Relaxed crystal structures

ZrTa2GaC2 (P63/mmc), relaxed in r2SCAN:
{"group": "P6_3/mmc", "cell": {"a": 3.18, "c": 18.952}, "sites": [["Zr", "2a", 0, 0, 0], ["Ta", "4f", "1/3", "2/3", 0.1374], ["Ga", "2b", 0, 0, 0.25], ["C", "4f", "1/3", "2/3", 0.5767]]}

Zr3W2GaC4 (P63/mmc), relaxed in r2SCAN:
{"group": "P6_3/mmc", "cell": {"a": 3.225, "c": 28.989}, "sites": [["Zr", "2a", 0, 0, 0], ["Zr", "4f", "1/3", "2/3", 0.0949], ["W", "4f", "1/3", "2/3", 0.6817], ["Ga", "2c", "1/3", "2/3", 0.25], ["C", "4f", "1/3", "2/3", 0.5478], ["C", "4e", 0, 0, 0.1441]]}

ZrTa2B6 (P6/mmm), relaxed in r2SCAN:
{"group": "P6/mmm", "cell": {"a": 3.118, "c": 10.124}, "sites": [["Zr", "1a", 0, 0, 0], ["Ta", "2e", 0, 0, 0.3406], ["B", "4h", "1/3", "2/3", 0.176], ["B", "2d", "1/3", "2/3", 0.5]]}

ZrTi2W2AlC4 (P63/mmc), relaxed in r2SCAN:
{"group": "P6_3/mmc", "cell": {"a": 3.087, "c": 28.866}, "sites": [["Zr", "2a", 0, 0, 0], ["Ti", "4f", "1/3", "2/3", 0.092], ["W", "4f", "1/3", "2/3", 0.6764], ["Al", "2c", "1/3", "2/3", 0.25], ["C", "4f", "1/3", "2/3", 0.5494], ["C", "4e", 0, 0, 0.1361]]}

Zr2Ta2GaB6 (P-6m2), relaxed in r2SCAN:
{"group": "P-6m2", "cell": {"a": 3.125, "c": 14.574}, "sites": [["Zr", "2g", 0, 0, 0.123], ["Ta", "2g", 0, 0, 0.3536], ["Ga", "1d", "1/3", "2/3", 0.5], ["B", "1c", "1/3", "2/3", 0], ["B", "1e", "2/3", "1/3", 0], ["B", "2h", "1/3", "2/3", 0.2459], ["B", "2i", "2/3", "1/3", 0.246]]}

Zr4W2GaB10 (P-6m2), relaxed in r2SCAN:
{"group": "P-6m2", "cell": {"a": 3.147, "c": 21.098}, "sites": [["Zr", "2g", 0, 0, 0.0844], ["Zr", "2g", 0, 0, 0.2541], ["W", "2g", 0, 0, 0.4063], ["Ga", "1d", "1/3", "2/3", 0.5], ["B", "1c", "1/3", "2/3", 0], ["B", "1e", "2/3", "1/3", 0], ["B", "2h", "1/3", "2/3", 0.169], ["B", "2i", "2/3", "1/3", 0.169], ["B", "2h", "1/3", "2/3", 0.3378], ["B", "2i", "2/3", "1/3", 0.338]]}

Zr2Ta2GeB6 (P-6m2), relaxed in r2SCAN:
{"group": "P-6m2", "cell": {"a": 3.171, "c": 14.074}, "sites": [["Zr", "2g", 0, 0, 0.1266], ["Ta", "2g", 0, 0, 0.3632], ["Ge", "1d", "1/3", "2/3", 0.5], ["B", "1c", "1/3", "2/3", 0], ["B", "1e", "2/3", "1/3", 0], ["B", "2h", "1/3", "2/3", 0.2519], ["B", "2i", "2/3", "1/3", 0.2529]]}

Zr2Ta2SiB6 (P-6m2), relaxed in r2SCAN:
{"group": "P-6m2", "cell": {"a": 3.164, "c": 13.969}, "sites": [["Zr", "2g", 0, 0, 0.1274], ["Ta", "2g", 0, 0, 0.3681], ["Si", "1d", "1/3", "2/3", 0.5], ["B", "1c", "1/3", "2/3", 0], ["B", "1e", "2/3", "1/3", 0], ["B", "2h", "1/3", "2/3", 0.254], ["B", "2i", "2/3", "1/3", 0.2557]]}

Zr3Ta2SiB8 (P-6m2), relaxed in r2SCAN:
{"group": "P-6m2", "cell": {"a": 3.164, "c": 17.528}, "sites": [["Zr", "1a", 0, 0, 0], ["Zr", "2g", 0, 0, 0.2029], ["Ta", "2g", 0, 0, 0.395], ["Si", "1d", "1/3", "2/3", 0.5], ["B", "2h", "1/3", "2/3", 0.1014], ["B", "2i", "2/3", "1/3", 0.1015], ["B", "2h", "1/3", "2/3", 0.3038], ["B", "2i", "2/3", "1/3", 0.3052]]}

Zr2Ta2GaB6 (Cmmm), relaxed in r2SCAN:
{"group": "Cmmm", "cell": {"a": 3.125, "b": 22.093, "c": 3.497}, "sites": [["Ga", "2a", 0, 0, 0], ["Ta", "4j", 0, 0.4318, 0.5], ["Zr", "4j", 0, 0.1876, 0.5], ["B", "4i", 0, 0.1043, 0], ["B", "4i", 0, 0.3553, 0], ["B", "4i", 0, 0.2702, 0]]}

Zr2Ta2GaB6 (R-3m), relaxed in r2SCAN:
{"group": "R-3m", "cell": {"a": 3.12, "c": 44.074}, "sites": [["Zr", "6c", 0, 0, 0.0408], ["Ta", "6c", 0, 0, 0.1169], ["Ga", "3b", 0, 0, 0.5], ["B", "6c", 0, 0, 0.3335], ["B", "6c", 0, 0, 0.252], ["B", "6c", 0, 0, 0.4147]]}

Zr2Ta2GaB6 (P3m1), relaxed in r2SCAN:
{"group": "P3m1", "cell": {"a": 3.129, "c": 14.604}, "sites": [["Ga", "1b", "1/3", "2/3", 0], ["Ta", "1a", 0, 0, 0.1482], ["Zr", "1a", 0, 0, 0.3792], ["Ta", "1a", 0, 0, 0.6128], ["Zr", "1a", 0, 0, 0.8428], ["B", "1b", "1/3", "2/3", 0.2557], ["B", "1c", "2/3", "1/3", 0.2553], ["B", "1b", "1/3", "2/3", 0.5008], ["B", "1c", "2/3", "1/3", 0.5007], ["B", "1b", "1/3", "2/3", 0.7261], ["B", "1c", "2/3", "1/3", 0.7265]]}
